Relaxed structures: CdS0.5Se0.5/CdS on InP(110)

Each layer is strained to the substrate's lattice, and an alloy is one quasirandom cell.

A superlattice of the two layers (Cd64S48Se16), relaxed in r2SCAN:
128
Lattice="8.3226 0 0 0 11.77 0 0 0 33.7671" pbc="T T T"
Cd 4.1 0.036 1.035
S 6.253 4.39 1.039
Cd 4.16 5.823 1.026
Cd 0.001 5.859 1.018
S 2.064 10.309 1.045
Cd 0.063 0.095 1.106
S 2.068 4.387 1.066
Se 6.259 10.315 1.072
S 0.025 1.508 3.217
Se 4.136 1.502 3.222
Cd 6.297 2.99 3.153
Cd 2.024 3.068 3.239
Se 0.027 7.298 3.228
Se 4.134 7.307 3.199
Cd 2.077 8.94 3.167
Cd 6.244 8.857 3.254
Cd 0.005 0.193 5.389
S 2.055 4.363 5.423
Se 6.262 4.36 5.406
Cd 4.099 5.848 5.381
Se 2.055 10.32 5.41
Se 6.266 10.334 5.423
Cd 4.154 0.117 5.464
Cd 0.057 5.918 5.468
S 0.021 1.499 7.569
S 4.137 1.508 7.578
Cd 6.244 2.911 7.608
Cd 2.075 2.984 7.556
S 0.023 7.311 7.578
Se 4.138 7.313 7.562
Cd 6.303 8.797 7.556
Cd 2.019 8.868 7.609
Cd 4.101 0.042 9.644
Cd 0.001 5.851 9.648
Cd 0.056 0.116 9.702
S 2.058 4.368 9.687
S 6.264 4.373 9.678
Cd 4.16 5.779 9.698
S 2.054 10.331 9.675
Se 6.263 10.326 9.695
S 0.025 1.507 11.826
Se 4.137 1.498 11.843
Cd 6.299 2.984 11.793
Se 4.136 7.306 11.839
Cd 2.076 8.935 11.784
Cd 2.024 3.061 11.865
Se 0.024 7.297 11.852
Cd 6.245 8.862 11.879
Cd 0.006 0.197 13.998
S 2.053 4.359 14.048
Se 6.265 4.359 14.039
Cd 4.1 5.843 14.02
Se 2.056 10.325 14.019
Cd 4.157 0.119 14.089
Cd 0.057 5.923 14.101
Se 6.268 10.337 14.05
S 0.015 1.481 16.186
S 4.147 1.487 16.217
Cd 6.245 2.91 16.241
Cd 2.079 2.963 16.176
S 0.014 7.326 16.209
Se 4.151 7.334 16.184
Cd 6.307 8.836 16.208
Cd 2.019 8.872 16.216
Cd 8.32 0.005 18.26
S 2.071 4.384 18.278
S 6.254 4.387 18.302
Cd 4.161 5.822 18.338
Cd 0.002 5.857 18.285
S 2.072 10.312 18.296
S 6.251 10.304 18.276
Cd 4.164 11.755 18.266
S -0.001 1.454 20.348
S 4.163 1.454 20.343
Cd 2.079 2.909 20.346
S -0.001 7.349 20.34
Cd 2.081 8.808 20.348
Cd 6.243 8.815 20.337
Cd 6.244 2.912 20.367
S 4.164 7.35 20.365
S 2.081 4.402 22.406
S 6.243 4.405 22.421
Cd 0.002 5.866 22.407
Cd 4.161 5.865 22.427
S 2.082 10.286 22.416
S 6.242 10.287 22.409
Cd 0.001 11.745 22.415
Cd 4.162 11.747 22.411
S 0.001 1.459 24.479
S 4.161 1.462 24.475
Cd 2.08 2.923 24.474
Cd 6.243 2.921 24.483
S 0.002 7.345 24.474
S 4.161 7.347 24.488
Cd 2.081 8.808 24.483
Cd 6.244 8.806 24.473
S 2.08 4.399 26.543
S 6.243 4.402 26.548
Cd 0.001 5.864 26.54
Cd 4.161 5.861 26.549
S 2.081 10.29 26.549
S 6.243 10.291 26.535
Cd 0.001 11.752 26.549
Cd 4.161 11.75 26.54
S 0 1.453 28.623
S 4.162 1.457 28.608
Cd 2.08 2.915 28.607
Cd 6.244 2.917 28.611
S 0.001 7.349 28.601
S 4.162 7.349 28.608
Cd 2.081 8.811 28.615
Cd 6.243 8.809 28.597
S 2.082 4.406 30.666
S 6.241 4.406 30.671
Cd 0.002 5.861 30.66
Cd 4.16 5.869 30.671
S 2.082 10.283 30.69
S 6.242 10.284 30.665
Cd 0.001 11.743 30.694
Cd 4.161 11.745 30.672
S 0.009 1.478 32.747
S 4.153 1.482 32.72
Cd 2.079 2.943 32.738
Cd 6.244 2.922 32.734
S 0.011 7.333 32.728
S 4.151 7.326 32.748
Cd 6.239 8.769 32.706
Cd 2.084 8.805 32.759
